Relaxed structures from a DFT study of randomly placed interstitial H atoms in IrAl (Pm-3m); 11.8 per 100 lattice sites

They can include metastable forms, forms that only their symmetry keeps from distorting, and reference structures, such as a clean host or a free molecule. Many lattices were held, and may come from another functional. Learned potentials proposed many of the starting structures, and made any amorphous part.

A periodic cell (106 Al, 25 H and 106 Ir atoms), relaxed in PBEsol with the lattice free:
237
Lattice="-0.0018 -11.7219 5.8588 3.2645 -5.8606 -11.7177 16.2249 2.9224 2.9085" pbc="T T T"
Al 4.825 -7.282 -10.235
Ir 3.255 -8.811 -8.806
Ir 6.481 -8.723 -8.804
Ir 3.153 -5.873 -8.798
Ir 6.427 -5.804 -8.83
Ir 9.851 -5.845 -8.792
Ir 13.058 -5.811 -8.789
Ir 19.412 -2.952 -8.818
Al 4.85 -13.191 -7.351
Al 8.046 -10.211 -7.417
Al 8.24 -7.33 -7.365
H 6.463 -6.644 -7.35
Al 4.626 -4.393 -7.352
Al 14.723 -4.411 -7.384
Al 17.844 -4.409 -7.357
Al 8.281 -4.342 -7.432
Al 11.244 -10.316 -7.285
Al 4.912 -10.193 -7.333
Al 4.704 -7.378 -7.326
Al 14.652 -7.369 -7.336
Al 11.321 -7.294 -7.293
Al 11.419 -4.371 -7.304
H 6.488 -4.437 -6.736
Ir 3.198 -14.643 -5.859
Ir 6.305 -14.633 -5.888
Ir 3.157 -11.705 -5.857
H 4.908 -11.697 -5.865
Ir 6.653 -11.723 -5.858
Ir 12.864 -11.72 -5.89
Ir 6.513 -8.769 -5.868
Ir 12.914 -8.803 -5.866
Ir 16.106 -8.812 -5.885
H 17.867 -8.795 -5.883
Ir 3.234 -5.862 -5.85
Ir 12.884 -5.875 -5.873
H 14.647 -5.876 -5.886
Ir 16.398 -5.896 -5.879
Ir 9.672 -5.831 -5.853
Ir 13.224 -2.969 -5.947
Ir 16.29 -2.959 -5.874
Ir 9.748 -2.902 -5.9
Ir 9.788 -11.838 -5.803
H 9.118 -10.29 -5.837
Ir 3.216 -8.8 -5.821
Ir 9.752 -8.716 -5.84
Ir 6.498 -5.897 -5.806
Ir 6.474 -2.995 -5.825
Ir 3.17 -2.903 -5.82
Al 11.534 -13.296 -4.492
Al 11.327 -4.481 -4.46
H 12.429 -2.917 -4.457
Al 8.2 -16.185 -4.375
Al 4.751 -16.145 -4.407
Al 4.784 -13.183 -4.372
Al 8.146 -13.183 -4.377
Al 14.689 -13.208 -4.421
Al 11.331 -10.264 -4.364
Al 14.601 -10.266 -4.443
Al 17.897 -10.277 -4.427
Al 4.909 -10.222 -4.392
Al 14.599 -7.357 -4.42
Al 4.851 -7.324 -4.415
Al 8.096 -7.305 -4.37
Al 11.326 -7.334 -4.381
Al 17.896 -7.308 -4.401
Al 1.671 -4.476 -4.373
Al 4.787 -4.357 -4.354
Al 14.714 -4.415 -4.384
Al 17.87 -4.414 -4.387
Al 14.682 -1.473 -4.436
Al 17.838 -1.478 -4.397
H 7.038 -14.701 -4.344
Al 7.976 -10.202 -4.314
Al 8.136 -4.331 -4.343
Ir 9.909 -14.689 -2.959
Ir 16.262 -14.665 -2.974
Ir 13.174 -11.732 -2.952
Ir 16.287 -11.711 -2.991
Ir 16.34 -8.795 -2.975
Ir 13.151 -5.88 -2.959
Ir 9.989 -2.917 -3.047
Ir 13.101 -14.652 -2.947
Ir 3.147 -14.646 -2.94
H 10.381 -13.076 -2.908
Ir 6.426 -11.764 -2.922
Ir 3.256 -11.678 -2.929
H 11.488 -11.687 -2.908
Ir 9.509 -11.604 -2.914
H 1.659 -8.765 -2.883
Ir 3.406 -8.781 -2.897
Ir 6.485 -8.753 -2.922
Ir 9.653 -8.756 -2.923
Ir 12.814 -8.804 -2.925
H 14.562 -8.811 -2.947
Ir 3.274 -5.873 -2.92
H 11.394 -5.858 -2.901
Ir 16.268 -5.88 -2.945
Ir 6.413 -5.831 -2.948
Ir 9.596 -5.829 -2.906
Ir 13.076 -2.961 -2.879
Ir 3.111 -2.927 -2.887
Ir 6.464 -2.905 -2.934
Ir 16.251 -2.917 -2.943
Ir 6.297 -14.667 -2.806
H 9.129 -3.002 -1.585
Al 4.719 -13.182 -1.528
Al 8.084 -13.224 -1.473
Al 14.743 -13.18 -1.507
Al 17.823 -13.195 -1.514
Al 1.646 -10.271 -1.494
Al 4.942 -10.258 -1.463
Al 14.681 -10.266 -1.462
Al 8.009 -10.227 -1.454
Al 17.847 -10.243 -1.485
Al 8.024 -7.283 -1.452
Al 14.637 -7.348 -1.464
Al 17.849 -7.328 -1.479
Al 4.853 -4.367 -1.477
Al 14.684 -4.403 -1.483
Al 17.848 -4.398 -1.487
Al 4.796 -1.516 -1.455
Al 14.675 -1.491 -1.478
Al 8.082 -1.401 -1.485
Al 11.446 -1.44 -1.49
H 16.789 0.035 -1.473
Al 11.325 -10.259 -1.408
Al 1.666 -7.27 -1.441
Al 4.892 -7.304 -1.45
Al 11.315 -7.345 -1.419
Al 7.947 -4.483 -1.438
Al 1.645 -4.432 -1.444
Al 11.399 -4.399 -1.424
Al 1.598 -1.395 -1.447
Al 11.508 -13.245 -1.338
Ir 9.581 -8.769 -0.08
Ir 13.03 -5.877 -0.061
Ir 13.12 0.001 -0.065
Ir 13.104 -11.756 -0.046
H 1.655 -11.661 0.007
Ir 3.415 -11.69 0.04
Ir 6.538 -11.673 0.03
Ir 9.669 -11.698 -0.031
Ir 16.288 -11.718 -0.037
H 1.66 -8.837 -0.027
Ir 3.401 -8.802 0.012
Ir 6.482 -8.78 0.043
Ir 12.994 -8.818 -0.044
Ir 16.28 -8.783 -0.028
Ir 3.282 -5.854 0.016
Ir 6.385 -5.864 0.02
Ir 16.125 -5.867 -0.005
Ir 9.708 -5.846 0.012
Ir 9.611 -2.951 0.035
H 1.608 -2.917 0.02
Ir 3.357 -2.914 0.031
Ir 6.482 -2.899 -0.01
Ir 13.077 -2.946 -0.041
Ir 16.289 -2.941 -0.001
Ir 3.215 0.034 0.025
Ir 9.779 -0.038 -0.01
H 5.786 -13.176 0.057
Ir 6.536 0.016 0.073
Ir 16.202 -0.007 0.096
Al 11.561 -1.395 1.3
Al 11.352 -13.047 1.402
Al 11.473 -10.365 1.421
Al 14.601 -10.232 1.397
Al 17.861 -10.242 1.426
H 10.365 -8.826 1.408
Al 14.575 -7.366 1.409
Al 11.431 -7.264 1.391
Al 7.975 -4.467 1.439
Al 11.482 -4.462 1.373
Al 14.631 -4.364 1.444
Al 8.082 -1.446 1.447
Al 11.423 1.443 1.402
Al 14.569 1.476 1.445
Al 8.189 -13.223 1.5
Al 1.678 -13.078 1.508
Al 1.603 -10.241 1.538
Al 4.887 -10.238 1.55
Al 8.14 -10.248 1.498
Al 1.664 -7.302 1.468
Al 4.853 -7.345 1.524
Al 8.04 -7.317 1.471
Al 1.669 -4.399 1.488
Al 4.864 -4.374 1.484
Al 14.619 -1.527 1.462
Al 4.87 -1.422 1.488
Al 4.749 -13.213 1.635
H 10.4 -2.97 1.56
Ir 16.204 -11.697 2.812
H 10.265 -1.561 2.813
Ir 13.085 -11.754 2.892
Ir 6.556 -11.73 2.852
Ir 9.777 -11.715 2.936
Ir 3.179 -8.782 2.944
Ir 12.958 -8.793 2.875
Ir 16.118 -8.797 2.893
Ir 3.267 -5.854 2.95
Ir 9.557 -5.885 2.938
Ir 13.091 -5.855 2.9
Ir 16.141 -5.887 2.881
Ir 0.147 -5.845 2.939
Ir 6.47 -2.922 2.928
Ir 12.994 -2.946 2.894
Ir 16.295 -2.936 2.93
Ir 12.972 -0.028 2.902
Ir 16.083 -0.007 2.919
Ir 3.228 -11.681 2.986
Ir 6.493 -8.825 2.966
Ir 9.777 -8.794 2.988
Ir 6.401 -5.886 2.963
H 11.309 -5.858 2.963
Ir 9.456 -3.054 2.996
Al 14.589 -10.229 4.347
Al 14.656 -4.384 4.335
Al 11.306 -4.321 4.327
Al 14.611 -1.499 4.333
H 5.855 -11.659 4.386
Al 1.532 -10.277 4.4
Al 11.434 -10.309 4.361
Al 8.162 -10.242 4.411
Al 4.862 -7.373 4.421
Al 8.081 -7.388 4.387
Al 11.402 -7.366 4.361
Al 14.61 -7.345 4.369
Al 4.76 -10.127 4.457
Ir 9.861 -8.82 5.823
Ir 13.009 -8.784 5.816
Ir 16.181 -8.809 5.822
Ir 16.236 -5.852 5.812
H 11.355 -5.845 5.759
Ir 13.118 -5.846 5.798
Ir 6.51 -8.831 5.893
Al 8.225 -10.249 7.286
Al 14.613 -7.327 7.276

A periodic cell (106 Al, 25 H and 106 Ir atoms), relaxed in PBEsol with the lattice free:
237
Lattice="-2.9986 11.953 6.2382 2.9755 -5.9744 12.4602 14.9786 2.9952 -0.0219" pbc="T T T"
Al 7.436 1.453 1.524
Al 7.438 4.456 1.511
Al 10.4 4.533 1.509
Al 13.565 4.55 1.512
Al 10.37 1.402 1.586
Al 1.59 1.532 1.566
Al 4.498 1.517 1.577
H 11.924 2.8 1.855
H 13.558 3.011 2.93
Ir 15.197 2.991 2.927
Ir 8.758 2.982 3.034
H 10.39 3.065 2.994
Ir 12.076 5.975 3.043
Ir 3.089 -0.007 3.075
Ir 0.046 2.962 3.145
H 12.038 4.303 3.08
H 5.951 4.468 3.147
Ir -0.029 6.011 3.148
Ir 2.916 5.993 3.097
H 7.456 5.962 3.143
Ir 9.133 5.953 3.111
Ir 5.747 6.174 3.074
Ir 5.919 2.784 3.212
Ir 2.988 2.983 3.164
Ir 6.005 -0.082 3.289
Ir 11.999 2.591 3.65
Al 1.541 -1.523 4.61
Al 10.335 1.169 4.647
Al 13.517 7.406 4.626
Al -1.404 7.549 4.618
Al 7.477 7.488 4.634
Al 1.549 7.58 4.556
Al 7.462 10.484 4.607
Al 10.417 10.492 4.638
Al 4.484 -1.497 4.696
Al 13.677 1.236 4.68
Al 1.53 1.425 4.675
Al 4.431 1.41 4.747
Al 7.501 1.395 4.719
Al 4.419 4.442 4.695
Al 7.492 4.394 4.715
Al 13.56 4.434 4.697
Al 1.506 4.467 4.667
Al 10.591 4.526 4.671
Al 4.434 7.533 4.655
Al 10.483 7.452 4.66
Ir 9.246 2.952 6
Ir 3.05 11.986 6.021
Ir 11.992 -0.28 6.129
Ir 15.034 2.857 6.07
Ir 5.987 5.934 6.11
Ir 8.993 5.927 6.095
Ir 3.031 9.03 6.119
Ir 5.976 8.96 6.107
Ir 8.931 8.985 6.133
Ir 11.855 9 6.148
Ir 0.112 9.109 6.08
Ir 12.168 11.995 6.052
Ir 3.045 5.986 6.174
Ir 12.027 6.019 6.192
Ir 0.244 6.226 6.153
H 13.536 8.88 6.171
Ir 5.921 11.941 6.178
H -1.522 11.989 6.225
Ir 0.209 12.022 6.193
Ir 8.785 11.99 6.201
H 10.492 11.995 6.183
Ir 2.976 -0.06 6.295
Ir 15.017 -0.073 6.261
H 11.965 1.404 6.286
Ir -0.033 2.782 6.33
Ir 2.906 2.946 6.263
Ir 5.817 2.948 6.3
H 7.526 2.882 6.276
H 0.047 4.481 6.317
Ir 5.96 -0.01 6.36
Ir 8.988 0.028 6.383
Ir 12.098 3.078 6.388
Al 7.468 7.431 7.624
Al 7.416 4.488 7.745
Al 10.48 7.447 7.68
Al -1.461 7.548 7.652
Al 4.486 7.461 7.673
Al 1.597 7.593 7.709
Al 4.483 10.429 7.694
Al 7.449 10.419 7.702
Al 10.469 10.429 7.725
Al -1.413 10.478 7.676
Al 1.556 10.491 7.735
Al 1.51 1.421 7.841
Al 13.493 1.434 7.844
H 14.963 2.926 7.826
H 9.02 2.968 7.793
Al 1.524 4.478 7.761
Al 4.442 4.477 7.779
Al 10.528 4.475 7.76
Al 13.448 7.393 7.811
H 3.005 11.93 7.782
Al 10.483 13.384 7.792
Al 1.467 -1.533 7.88
Al 4.426 -1.459 7.887
Al 7.435 -1.39 7.902
Al 10.537 -1.393 7.911
Al 7.424 1.43 7.913
Al 4.421 1.454 7.866
Al 10.492 1.484 7.875
Al 13.473 4.444 7.882
Ir 8.982 5.938 9.085
Ir 5.981 8.9 9.139
Ir 0.03 9.048 9.148
Ir 0.011 6.195 9.17
Ir 8.978 8.893 9.155
Ir 3.013 8.974 9.249
Ir 12.018 8.961 9.204
Ir 12.038 11.935 9.162
H 7.457 -2.976 9.26
H 0.021 4.502 9.292
Ir 2.964 5.981 9.258
Ir 5.971 5.976 9.267
Ir 11.965 5.96 9.349
Ir 5.932 11.844 9.257
Ir 8.987 11.82 9.258
Ir 9.141 -2.938 9.429
Ir 14.92 -0.008 9.436
Ir 2.947 2.988 9.38
Ir 5.954 2.989 9.363
Ir 11.958 2.975 9.422
Ir 14.967 5.791 9.403
Ir 2.913 -2.94 9.467
Ir 2.934 0.014 9.469
Ir 5.932 -0.006 9.476
Ir 8.961 0.032 9.49
Ir 11.963 0.041 9.455
Ir 8.928 2.992 9.498
Ir 5.773 -2.93 9.583
Ir 14.941 2.916 9.586
Al 7.554 7.404 10.698
Al 4.456 4.516 10.849
H 8.997 5.947 10.836
Al 4.422 7.449 10.756
Al 1.497 7.493 10.839
Al 10.514 7.485 10.79
Al 7.454 10.362 10.799
Al 10.52 10.391 10.764
Al 13.448 10.464 10.828
Al 16.431 -1.435 10.897
Al 4.447 1.529 10.947
Al 1.483 4.528 10.892
Al 7.445 4.481 10.894
Al 10.473 4.483 10.929
Al 13.456 7.494 10.877
H -0.008 8.955 10.907
H 5.96 8.999 10.857
Al 4.415 -4.476 10.973
Al 4.408 -1.439 11.033
Al 7.464 -1.446 11.006
Al 10.476 -1.446 11.005
Al 13.427 -1.426 10.994
Al 1.48 1.483 11.009
Al 7.441 1.522 10.983
Al 10.445 1.524 10.987
Al 13.443 1.492 11.013
Al 16.442 1.49 11.001
Al 13.437 4.48 10.98
Al 4.524 10.464 10.956
H 6.075 7.594 12.052
Ir 8.951 8.855 12.2
Ir 3.021 8.953 12.304
Ir 17.721 -2.997 12.405
Ir 5.989 5.936 12.395
Ir -0.006 6.02 12.4
Ir 2.995 6.019 12.399
Ir 11.934 5.998 12.449
Ir 14.956 6.025 12.45
Ir 11.963 8.967 12.361
Ir 2.985 -2.977 12.514
Ir 5.977 -2.967 12.526
Ir 8.941 -2.977 12.47
Ir 11.936 -2.988 12.524
Ir 5.939 0.027 12.513
Ir 14.953 -0.002 12.521
Ir 2.968 3.04 12.455
Ir 5.934 3.021 12.464
Ir 8.956 3.035 12.526
Ir 11.954 3.014 12.51
Ir 14.837 -2.997 12.611
Ir 2.967 0.031 12.551
Ir 8.938 0.031 12.553
Ir 11.919 0.051 12.55
Ir 14.957 3.016 12.598
Ir 8.957 5.967 12.588
Ir 0.004 8.963 12.654
Ir 5.978 9.154 12.776
Al 13.464 7.548 13.919
Al 7.415 -1.512 14.039
Al 4.448 1.535 14.021
Al 13.47 1.518 14.04
Al 16.5 1.521 14.043
Al 1.486 1.554 14.026
Al 7.395 1.583 13.972
Al 10.441 1.559 14.034
Al 7.47 4.532 14.027
Al 10.472 4.527 14.049
Al 13.437 4.547 13.998
Al 1.487 4.608 13.964
Al 4.448 4.561 13.984
Al 1.459 7.484 14.047
Al 4.463 7.456 13.965
Al 7.533 7.528 14.045
Al 10.465 7.502 13.969
H 2.922 8.993 14.026
H 8.992 8.997 13.96
Al 10.481 10.502 14.035
Al 13.478 10.487 14.037
Al 4.466 -1.497 14.069
Ir 11.974 8.985 15.39
Ir 2.967 3.079 15.484
Ir 5.962 3.057 15.503
Ir 8.964 3.063 15.549
Ir 5.975 6.059 15.473
Ir 14.969 6.221 15.485
Ir 14.964 2.898 15.629
Ir 11.975 3.005 15.556
Ir 11.989 6.028 15.55
Ir -0.03 6.076 15.615
Ir 2.96 6.08 15.571
Ir 8.981 6.053 15.598
H 14.916 4.565 15.686
Ir 9.044 9.044 15.751
Al 7.481 4.527 17.039
Al 4.509 4.562 17.011
Al 1.531 4.571 17.069
Al 4.5 7.53 17.109
Al 7.511 7.514 17.143
Al 10.417 7.481 17.14
Al 13.425 7.514 17.053
H 11.924 9.018 17.079

A periodic cell (106 Al, 25 H and 106 Ir atoms), relaxed in PBEsol with the lattice free:
237
Lattice="-0.0043 -6.3181 11.8376 -8.8118 9.6369 6.0032 -11.7449 -9.6187 -3.0263" pbc="T T T"
Al -10.244 -7.968 -1.504
Al -13.188 -7.889 -1.505
Ir -8.765 -3.058 -0.055
Ir -11.748 -9.476 -0.032
Ir -8.775 -6.556 0
Ir -14.718 -6.352 -0.029
Ir -11.716 -6.355 -0.033
H -8.776 -4.806 -0.003
H -5.878 -4.756 0.016
Ir -5.858 -2.979 -0.029
Al -13.183 -7.867 1.431
Al -13.235 -1.687 1.444
Al -10.293 -1.626 1.43
Al -10.26 -8.003 1.473
Al -4.409 -4.872 1.495
Al -16.216 -4.762 1.513
Al -13.241 -4.789 1.456
Al -10.256 -4.793 1.46
Al -7.314 -4.795 1.513
Al -7.329 -1.513 1.475
Al -4.414 -1.446 1.502
Al -1.433 -1.439 1.525
Al -4.436 1.676 1.496
Ir -11.76 -9.552 2.897
Ir -8.794 -9.638 2.935
Ir -8.791 -6.41 2.914
Ir -5.861 -6.427 2.938
Ir -14.715 -6.304 2.939
Ir -11.73 -6.343 2.904
Ir -11.749 -3.235 2.888
Ir -5.844 -3.162 2.881
Ir -8.779 -3.15 2.873
Ir -11.775 -0.127 2.868
Ir -8.851 -0.013 2.919
Ir -2.939 0.187 2.904
Ir -14.721 -3.22 2.976
Ir -2.92 -3.024 3.031
Ir -14.643 -0.092 2.965
Ir -17.588 0.087 3.015
Ir -5.881 0.069 2.96
H -14.566 1.665 2.997
H -11.791 1.663 3.024
Ir -8.843 3.086 2.956
Ir -5.953 3.175 2.952
Ir -17.659 -3.138 3.058
Al -13.144 -11.248 4.308
Al -10.27 -8.008 4.348
Al -7.33 -8.011 4.34
Al -13.18 -7.925 4.35
Al -4.376 -4.784 4.333
Al -10.26 -4.74 4.334
Al -7.332 -4.734 4.328
Al -10.277 -1.641 4.344
Al -10.303 -11.185 4.37
Al -13.26 -4.769 4.404
Al -13.235 -1.663 4.396
Al -7.337 -1.557 4.374
Al -4.53 -1.594 4.393
Al -1.316 -1.59 4.432
H -2.922 -0.558 4.43
Al -16.183 -4.775 4.454
Al -19.123 -1.476 4.487
Al -16.156 -1.538 4.451
Al -16.132 1.593 4.493
Al -10.294 1.619 4.473
Al -7.376 1.595 4.458
Al -13.176 1.654 4.534
Al -4.475 1.729 4.458
Al -7.409 4.903 4.636
Al -13.154 4.967 4.627
Al -10.319 4.942 4.696
Ir -14.605 -9.654 5.604
Ir -11.742 -0.09 5.725
Ir -11.741 -9.602 5.84
Ir -11.733 -6.381 5.77
Ir -8.811 -6.232 5.827
Ir -11.767 -3.2 5.801
Ir -5.867 -3.183 5.843
Ir -8.799 -3.132 5.82
Ir -8.834 -0.026 5.833
Ir -11.736 -12.75 5.861
Ir -8.786 -9.738 5.883
H -8.776 -7.989 5.851
H -5.898 -7.949 5.89
Ir -14.686 -6.491 5.893
Ir -5.897 -6.208 5.862
Ir -2.92 -3.295 5.883
Ir -17.645 -3.075 5.881
Ir -14.737 -3.105 5.908
H -2.917 -1.581 5.923
Ir -14.641 0.011 5.933
Ir -5.863 0.024 5.875
Ir -2.945 0.312 5.885
Ir -17.613 0.012 5.977
Ir -14.686 3.09 6.015
Ir -8.826 3.157 5.951
Ir -5.931 3.262 5.954
Ir -11.759 6.715 6.009
Ir -11.745 3.162 6.085
Ir -8.851 6.546 6.099
Al -13.193 -11.194 7.325
H -14.575 -9.673 7.324
Al -13.229 -8.017 7.331
Al -10.309 -8.005 7.311
Al -16.043 -4.809 7.326
Al -13.372 -4.764 7.258
Al -10.217 -4.711 7.26
Al -7.369 -4.731 7.327
Al -10.311 -1.632 7.292
Al -7.342 -1.628 7.271
Al -4.433 -1.638 7.3
Al -10.276 -11.176 7.354
Al -16.224 -7.875 7.436
Al -7.348 -7.9 7.364
Al -4.368 -7.811 7.413
H -11.793 -5.816 7.362
Al -4.402 -4.742 7.353
Al -1.46 -4.725 7.39
H -17.615 -3.721 7.439
Al -13.233 -1.582 7.381
Al -19.11 -1.513 7.429
Al -16.115 -1.516 7.434
H -11.748 0.014 7.442
Al -10.253 1.583 7.43
Al -7.361 1.599 7.377
Al -4.486 1.693 7.397
Al -16.126 1.555 7.481
Al -13.206 1.598 7.486
Al -10.177 4.75 7.479
Al -7.379 4.849 7.47
H -11.696 5.886 7.488
Ir -11.867 -3.31 8.634
Ir -8.825 -0.143 8.718
Ir -11.727 -12.674 8.844
H -7.3 -10.056 8.821
Ir -11.801 -9.575 8.82
Ir -8.896 -9.505 8.83
Ir -8.845 -6.359 8.774
Ir -5.894 -6.269 8.826
Ir -8.811 -3.188 8.819
Ir -5.895 -3.22 8.816
Ir -2.941 -3.134 8.843
Ir -5.946 -0.09 8.752
Ir -11.729 -15.759 8.867
Ir -8.771 -12.691 8.888
Ir -5.792 -9.304 8.898
Ir -11.778 -6.521 8.903
Ir -14.683 -6.445 8.855
Ir -2.935 -6.207 8.902
Ir -17.555 -6.102 8.902
Ir -14.684 -3.147 8.873
Ir -8.797 3.139 8.941
Ir -11.72 3.179 8.94
Ir -5.886 3.244 8.949
Ir -14.767 -9.591 8.991
Ir -17.604 -3.069 8.994
Ir -14.618 0.026 8.961
Ir -8.813 6.499 8.954
Ir -11.685 0.016 9.138
H -10.387 -2.751 9.291
H -4.402 0.045 9.399
H -11.918 -3.284 10.248
Al -7.337 1.507 10.219
Al -10.279 -11.122 10.315
Al -10.295 -7.976 10.336
Al -7.353 -7.803 10.335
Al -13.255 -4.897 10.257
Al -10.316 -4.944 10.28
Al -7.375 -4.789 10.303
Al -4.417 -4.687 10.35
Al -7.363 -1.685 10.293
Al -4.444 -1.729 10.343
Al -10.287 4.849 10.337
Al -7.451 4.824 10.322
Al -13.231 -11.128 10.358
Al -7.327 -11.143 10.412
Al -13.264 -8.031 10.382
Al -16.145 -7.872 10.435
Al -4.405 -7.714 10.395
Al -19.078 -4.66 10.407
Al -16.084 -4.701 10.393
Al -1.467 -4.629 10.389
Al -16.091 -1.572 10.39
Al -13.147 -1.535 10.44
Al -13.183 1.672 10.43
H -8.73 0.055 10.465
Al -10.282 1.705 10.468
Al -10.166 -1.281 10.726
H -10.458 -3.207 11.224
H -13.029 -3.275 11.483
Ir -8.804 -3.31 11.739
Ir -5.904 -0.188 11.692
Ir -11.743 -9.594 11.798
Ir -11.779 -6.444 11.779
Ir -8.846 -6.341 11.801
Ir -5.888 -6.207 11.837
Ir -5.914 -3.192 11.841
Ir -2.932 -3.087 11.849
H -5.866 1.515 11.829
Ir -14.755 -9.546 11.889
Ir -14.667 -6.327 11.861
Ir -17.594 -6.204 11.875
Ir -2.924 -6.147 11.87
Ir -17.604 -3.155 11.898
Ir -14.674 -3.201 11.892
Ir -14.676 -0.057 11.919
H -7.292 2.644 11.85
Ir -11.753 3.299 11.897
Ir -8.845 3.346 11.91
Ir -8.786 6.409 11.902
Ir -11.738 0.236 12.049
Ir -8.761 0.367 12.188
Ir -11.645 -2.739 12.373
Al -13.11 -4.751 13.243
Al -7.509 -1.639 13.166
Al -10.333 -4.779 13.275
Al -7.401 -4.763 13.328
Al -16.14 -1.623 13.305
Al -16.142 -7.85 13.403
Al -16.128 -4.695 13.389
Al -19.047 -4.632 13.397
Al -4.44 -1.582 13.353
H -5.968 0.034 13.369
Al -10.293 1.854 13.504
Al -13.206 -1.295 13.579
Al -10.229 -1.215 13.63
Al -7.378 1.863 13.637
Ir -14.648 -2.898 14.928
H -6.065 -1.409 14.89
Ir -8.816 3.476 14.938
H -8.724 -1.468 14.958
Ir -11.728 0.345 15.01
Ir -11.742 -2.867 15.086
Ir -8.798 0.345 15.088
Ir -5.913 0.38 15.093
Al -10.247 1.909 16.454
Al -7.359 1.881 16.513
